Relaxed structures: In0.4375Al0.25Ga0.3125As0.875P0.125/In0.875Al0.125P on In0.875Al0.125P(001)

Each layer is strained to the substrate's lattice, and an alloy is one quasirandom cell.

Bulk In0.4375Al0.25Ga0.3125As0.875P0.125, strained in its (001) plane (4 Al, 14 As, 5 Ga, 7 In and 2 P atoms), relaxed in r2SCAN+rVV10:
32
Lattice="8.2477 0 0 0 8.2477 0 0 0 11.5956" pbc="T T T"
In 8.223 8.185 0.75
Al 0.039 4.177 0.783
Ga 4.098 4.168 0.798
Ga 4.133 8.2 0.774
P 2.062 4.227 2.082
As 6.198 4.133 2.16
As 2.155 8.151 2.191
As 6.079 0.001 2.277
Ga 2.101 6.11 3.527
In 2.054 2.14 3.575
Al 6.192 2.103 3.616
Al 6.157 6.152 3.564
As 0.012 6.178 4.835
P 8.153 2.067 4.965
As 4.121 6.074 4.951
As 4.21 2.172 5.083
In 8.237 8.237 6.445
In 8.228 4.133 6.453
Ga 4.132 4.174 6.493
In 4.132 8.2 6.489
As 2.153 4.209 7.935
As 6.084 4.231 7.96
As 2.051 8.157 8.047
As 6.197 8.154 8.076
In 2.097 2.092 9.473
In 6.149 2.108 9.489
Ga 2.093 6.149 9.455
Al 6.166 6.15 9.467
As -0.001 6.059 10.798
As 4.134 6.175 10.907
As 0.009 2.174 11.005
As 4.113 2.066 11.108

A superlattice of the two layers (10 Al, 20 As, 8 Ga, 30 In and 28 P atoms), relaxed in r2SCAN:
96
Lattice="8.2477 0 0 0 8.2477 0 0 0 34.8759" pbc="T T T"
Ga 4.134 0.004 0.74
Al 0.039 4.135 0.725
In 8.227 8.242 0.702
Ga 4.099 4.125 0.771
P 2.056 4.193 2.047
As 6.205 4.1 2.125
As 6.086 0.027 2.24
As 2.152 8.176 2.157
Ga 2.101 6.105 3.472
Al 6.162 6.149 3.506
In 2.053 2.136 3.579
Al 6.198 2.103 3.613
As 0.012 6.176 4.798
As 4.124 6.074 4.912
P 8.152 2.067 4.968
As 4.214 2.17 5.079
In 8.227 4.143 6.446
In 8.235 8.226 6.435
Ga 4.133 4.18 6.482
In 4.133 8.192 6.478
As 2.154 4.212 7.934
As 6.083 4.236 7.96
As 2.051 8.155 8.044
As 6.196 8.154 8.075
In 2.098 2.091 9.481
In 6.152 2.11 9.498
Ga 2.093 6.151 9.464
Al 6.166 6.154 9.474
As 8.246 6.06 10.811
As 4.135 6.177 10.919
As 0.011 2.174 11.029
As 4.115 2.064 11.127
Al 0.038 4.184 12.403
Ga 4.097 4.173 12.415
Ga 4.135 8.194 12.399
In 8.222 8.179 12.374
P 2.063 4.239 13.706
As 6.196 4.146 13.788
As 2.155 8.138 13.822
As 6.081 8.233 13.911
In 2.058 2.139 15.185
Al 6.19 2.104 15.227
Ga 2.106 6.104 15.188
Al 6.15 6.148 15.233
As 0.014 6.173 16.513
P 8.153 2.072 16.561
As 4.213 2.188 16.692
As 4.117 6.051 16.65
In 8.241 0.027 18.079
In 8.228 4.095 18.103
In 4.12 8.238 18.118
Al 4.129 4.124 18.191
P 2.137 4.1 19.519
P 6.097 4.128 19.538
P 2.045 0.023 19.587
P 6.194 8.244 19.587
In 2.061 6.171 21.029
In 2.072 2.077 21.097
In 6.171 2.072 21.057
In 6.18 6.176 21.055
P 0.002 6.178 22.53
P 4.116 6.188 22.531
P 4.143 2.061 22.588
P 8.225 2.068 22.57
In 4.145 4.148 24.046
In 8.223 4.143 24.049
In 4.143 8.224 24.052
In 8.223 8.227 24.057
P 2.07 -0.001 25.516
P 2.062 4.125 25.493
P 6.183 4.231 25.584
P 6.171 8.142 25.607
In 2.083 2.075 26.984
In 6.169 2.075 26.978
In 2.08 6.174 26.988
Al 6.171 6.172 26.983
P 8.143 6.191 28.337
P 0.001 2.056 28.429
P 4.231 6.095 28.413
P 4.128 2.154 28.504
Al 4.144 4.143 29.824
In 8.231 4.147 29.861
In 4.151 8.227 29.869
In 8.225 8.224 29.881
P 6.063 4.122 31.234
P 2.186 4.152 31.2
P 2.069 8.229 31.335
P 6.183 0.006 31.393
In 2.106 2.106 32.748
In 6.148 2.119 32.814
In 2.112 6.149 32.796
In 6.143 6.135 32.791
P 0.024 2.188 34.231
P 8.245 6.063 34.223
P 4.105 2.075 34.349
P 4.136 6.178 34.359
